Relaxed surfaces of Sr2TaAlO6 (Fm-3m)

Miller indices refer to the conventional cell with roughly a = 7.8 Å. A slab's termination, or an adsorbate's site, needn't be the most stable one. Unless it was free, the lattice is the bulk crystal's, which may come from another functional.

A (100) slab (3 Al, 18 O, 6 Sr and 3 Ta atoms), relaxed in r2SCAN with the first 10 atoms held:
30
Lattice="5.5065 0 0 0 5.5065 0 0 0 25.1676" pbc="T T F"
Sr 2.753 0 11.627
Sr 0 2.753 11.627
O 2.753 2.753 11.594
O 0 0 11.66
Al 0 0 13.574
O 1.353 1.353 13.574
O 4.153 1.353 13.574
Ta 2.753 2.753 13.574
O 1.353 4.153 13.574
O 4.153 4.153 13.574
O 0 0 7.686
O 2.753 2.753 7.717
Sr 2.753 0 7.856
Sr 0 2.753 7.856
Al 2.753 2.753 9.597
Ta 0 0 9.668
O 1.398 1.398 9.673
O 4.108 1.398 9.673
O 1.398 4.108 9.673
O 4.108 4.108 9.673
O 0 0 15.518
O 2.753 2.753 15.548
Sr 2.753 0 15.624
Sr 0 2.753 15.624
Ta 0 0 17.397
Al 2.753 2.753 17.362
O 1.395 1.395 17.481
O 4.112 1.395 17.481
O 1.395 4.112 17.481
O 4.112 4.112 17.481

A (311) slab (10 Al, 60 O, 20 Sr and 10 Ta atoms), relaxed in r2SCAN:
100
Lattice="9.5375 0 0 3.1792 10.5441 0 0 0 27.1398" pbc="T T F"
O 8.642 0.31 6.677
Ta 0.413 0.157 7.897
O 1.774 1.536 8.07
Sr 6.599 0.889 8.275
O 9.04 8.839 8.311
O 4.197 9.01 8.312
O 7.392 3.525 8.392
Sr 8.027 6.081 8.435
O 3.35 6.456 8.453
Al 4.783 7.243 9.016
Al 3.229 1.779 9.12
O 4.666 2.817 9.122
O 6.467 7.992 9.203
Sr 11.16 7.819 9.261
O 3.938 0.223 9.407
O 8.876 0.444 9.395
O 5.665 5.566 9.41
O 10.146 5.425 9.479
Sr 9.495 3.055 9.64
Ta 6.283 3.812 9.93
Ta 7.999 9.037 9.873
Sr 3.112 4.918 10.29
O 2.414 2.287 10.598
O 8.728 7.373 10.648
O 9.567 10.1 10.645
O 7.084 2.071 10.656
O 4.22 7.548 10.729
O 7.866 4.756 10.79
Sr 4.831 10.018 10.864
Al 9.542 5.74 11.194
Al 7.944 0.48 11.265
O 5.351 3.985 11.726
O 11.173 6.701 11.671
O 11.952 9.389 11.698
O 9.533 1.445 11.755
Sr 6.391 6.675 11.786
O 7.067 9.271 11.763
Sr 4.814 1.386 11.853
O 10.302 4.121 11.869
Ta 3.169 7.679 12.392
Ta 1.573 2.445 12.475
Sr 9.506 8.638 12.866
O 2.429 0.718 12.962
O 7.26 0.682 13.007
Sr 7.886 3.332 12.95
O 3.976 6.002 13.043
O 8.855 6.068 12.953
O 4.735 8.715 13.121
O 3.134 3.393 13.175
Al 4.769 4.313 13.57
Al 6.358 9.586 13.57
O 6.403 5.234 13.965
O 7.981 10.456 14.019
O 5.561 2.625 14.097
O 11.815 7.945 14.132
O 10.22 2.559 14.187
Sr 1.652 5.295 14.189
O 7.108 7.909 14.178
Sr 3.211 10.533 14.274
Ta 6.368 0.948 14.748
Ta 7.964 6.182 14.665
O 8.773 4.506 15.271
Sr 4.724 7.241 15.287
Sr 3.147 1.952 15.354
O 4.187 4.642 15.413
O 9.542 7.182 15.385
O 10.302 9.782 15.442
O 5.65 9.9 15.377
O 7.902 1.926 15.469
Al 9.533 2.887 15.946
Al 11.131 8.147 15.875
Sr 7.885 9.153 16.276
O 5.318 1.079 16.411
O 1.671 3.871 16.35
O 0.81 1.254 16.492
O 7.124 6.34 16.542
O 2.454 6.556 16.484
O 3.15 9.071 16.495
Sr 6.425 3.709 16.85
Ta 3.255 4.815 17.21
Ta 4.718 10.134 17.267
Sr 9.58 5.572 17.5
O 3.872 3.061 17.73
O 8.929 3.202 17.661
O 10.199 8.183 17.744
O 5.6 8.404 17.733
O 3.07 0.635 17.937
Sr 7.915 0.808 17.879
O 4.872 5.81 18.017
Al 6.309 6.848 18.02
Al 4.755 1.384 18.124
O 6.187 2.171 18.686
Sr 1.51 2.546 18.704
O 2.146 5.102 18.748
O 8.52 10.161 18.828
O 3.677 10.332 18.829
Sr 2.938 7.738 18.865
O 7.764 7.091 19.069
Ta 9.124 8.47 19.242
O 10.433 8.317 20.462

A (110) slab (4 Al, 24 O, 8 Sr and 4 Ta atoms), relaxed in r2SCAN:
40
Lattice="5.5065 0 0 0 7.7873 0 0 0 26.4602" pbc="T T F"
O 3.81 0 8.027
O 1.45 3.894 8.074
Sr 2.611 2.028 8.922
Sr 2.611 5.759 8.922
Ta 5.211 0 9.234
O 5.429 1.957 9.156
Al 0.145 3.894 9.241
O 5.429 5.83 9.156
O 1.531 0 10.231
O 3.951 3.894 10.19
O 1.153 3.894 10.749
O 4.232 0 10.8
Al 2.653 0 11.821
Ta 2.793 3.894 11.834
O 2.737 1.915 11.85
Sr 0.009 1.951 11.899
Sr 0.009 5.837 11.899
O 2.737 5.873 11.85
O 1.195 0 13.02
O 4.335 3.894 13.058
O 3.924 0 13.403
O 1.558 3.894 13.441
Ta 5.467 0 14.626
Sr 2.745 1.943 14.561
O 0.016 1.979 14.61
Al 0.1 3.894 14.64
O 0.016 5.808 14.61
Sr 2.745 5.844 14.561
O 1.6 0 15.711
O 4.028 3.894 15.66
O 1.223 3.894 16.229
O 4.309 0 16.27
Al 2.608 0 17.219
Ta 3.049 3.894 17.226
O 2.83 1.936 17.304
O 2.83 5.851 17.304
Sr 0.142 1.866 17.539
Sr 0.142 5.922 17.539
O 1.304 0 18.387
O 4.449 3.894 18.433

A (210) slab (6 Al, 36 O, 12 Sr and 6 Ta atoms), relaxed in r2SCAN:
60
Lattice="7.7873 0 0 -3.8937 8.7065 0 0 0 25.8777" pbc="T T F"
O 0.165 5.337 7.759
Sr 5.737 1.067 7.946
O 2.155 7.187 8.296
O -2.082 6.855 8.541
O -0.172 2.474 8.56
O 4.114 2.769 8.684
Ta -0.09 6.887 8.69
Al 3.87 7.08 8.907
Sr 2.003 4.05 8.966
O 3.948 0.065 9.255
Sr 5.869 4.266 9.422
O 3.936 8.594 9.736
O 3.744 5.792 10.094
Al 3.903 1.783 10.249
Ta 0.075 1.795 10.313
O 2.019 1.826 10.333
O 5.831 1.648 10.446
O 0.053 6.247 10.414
O -0.002 3.609 11.069
Sr -1.933 7.925 11.312
Sr 1.928 7.908 11.278
O 3.936 3.364 11.362
O -1.927 5.309 11.94
O 3.835 0.726 11.994
Ta 3.866 5.174 12.034
Al -0.003 5.193 12.091
O 1.904 5.223 12.128
O 0.104 1.003 12.206
O 3.895 7.055 12.782
Sr 5.853 2.582 12.928
Sr 1.935 2.642 12.95
O -0.002 6.875 13.095
O -0.104 4.221 13.672
Al 0.003 0.031 13.786
O 5.884 0.001 13.75
Ta 3.921 0.05 13.844
O 3.953 4.498 13.883
O -1.966 8.621 13.937
O 3.851 1.86 14.516
Sr -1.96 6.006 14.566
Sr 1.966 6.023 14.6
O 0.002 1.615 14.809
O 1.956 3.576 15.431
O 5.768 3.398 15.545
O 3.841 7.683 15.464
Ta -0.075 3.429 15.565
Al 3.884 3.441 15.629
O 0.15 8.138 15.784
O -0.042 5.336 16.142
Sr 1.919 0.958 16.455
O 3.84 5.158 16.623
Sr 5.785 1.174 16.911
Al 0.024 6.85 16.971
O 3.673 2.455 17.194
Ta 3.983 7.044 17.188
O 0.172 2.75 17.318
O -1.811 7.075 17.337
O 1.738 6.744 17.582
Sr 2.05 4.157 17.931
O 3.729 8.594 18.119
